Relaxed structures from a DFT study of perovskite SrTiO3 with 1 La for Sr and 1 Al for Ti in 4 formula units; lowest arrangement found, (001) film clamped to the lattice of SrVO3

They can include metastable forms, forms that only their symmetry keeps from distorting, and reference structures, such as a clean host or a free molecule. Many lattices were held, and may come from another functional. Learned potentials proposed many of the starting structures, and made any amorphous part.

A crystal, started in the perovskite structure (AlLaSr3Ti3O12), relaxed in PBEsol while clamped as a (001) film:
{"group": "P2", "cell": {"a": 5.389, "b": 7.831, "c": 5.389, "beta": 90.0}, "sites": [["Al", "1b", 0, 0.7514, 0.5], ["La", "1d", 0.5, 0.5132, 0.5], ["O", "1b", 0, 0.0012, 0.5], ["O", "1b", 0, 0.5015, 0.5], ["O", "1c", 0.5, 0.0025, 0], ["O", "1c", 0.5, 0.5006, 0], ["O", "2e", 0.2075, 0.2516, 0.2058], ["O", "2e", 0.2361, 0.7485, 0.7593], ["O", "2e", 0.2647, 0.7455, 0.2703], ["O", "2e", 0.2994, 0.2592, 0.7019], ["Sr", "1a", 0, 0.5096, 0], ["Sr", "1a", 0, 0.9906, 0], ["Sr", "1d", 0.5, 0.994, 0.5], ["Ti", "1b", 0, 0.2477, 0.5], ["Ti", "1c", 0.5, 0.2505, 0], ["Ti", "1c", 0.5, 0.754, 0]]}

A crystal, started in the perovskite structure (AlLaSr3Ti3O12), relaxed in r2SCAN+rVV10 while clamped as a (001) film:
{"group": "P2", "cell": {"a": 5.4, "b": 7.836, "c": 5.4, "beta": 90.0}, "sites": [["Al", "1b", 0, 0.7517, 0.5], ["La", "1d", 0.5, 0.5131, 0.5], ["O", "1b", 0, 0.0008, 0.5], ["O", "1b", 0, 0.5022, 0.5], ["O", "1c", 0.5, 0.0024, 0], ["O", "1c", 0.5, 0.5007, 0], ["O", "2e", 0.211, 0.252, 0.2094], ["O", "2e", 0.2394, 0.7487, 0.7552], ["O", "2e", 0.2603, 0.7464, 0.2665], ["O", "2e", 0.2955, 0.2582, 0.7058], ["Sr", "1a", 0, 0.5097, 0], ["Sr", "1a", 0, 0.9905, 0], ["Sr", "1d", 0.5, 0.9937, 0.5], ["Ti", "1b", 0, 0.2472, 0.5], ["Ti", "1c", 0.5, 0.2499, 0], ["Ti", "1c", 0.5, 0.754, 0]]}

A crystal, started in the perovskite structure (AlLaSr3Ti3O12), relaxed in LDA while clamped as a (001) film:
{"group": "P2", "cell": {"a": 5.34, "b": 7.767, "c": 5.34, "beta": 90.0}, "sites": [["Al", "1b", 0, 0.7517, 0.5], ["La", "1d", 0.5, 0.5132, 0.5], ["O", "1b", 0, 0.0009, 0.5], ["O", "1b", 0, 0.5016, 0.5], ["O", "1c", 0.5, 0.0026, 0], ["O", "1c", 0.5, 0.5006, 0], ["O", "2e", 0.2058, 0.2517, 0.2042], ["O", "2e", 0.236, 0.7486, 0.7589], ["O", "2e", 0.2641, 0.746, 0.27], ["O", "2e", 0.3008, 0.2587, 0.7003], ["Sr", "1a", 0, 0.51, 0], ["Sr", "1a", 0, 0.9903, 0], ["Sr", "1d", 0.5, 0.9936, 0.5], ["Ti", "1b", 0, 0.2476, 0.5], ["Ti", "1c", 0.5, 0.2502, 0], ["Ti", "1c", 0.5, 0.7541, 0]]}
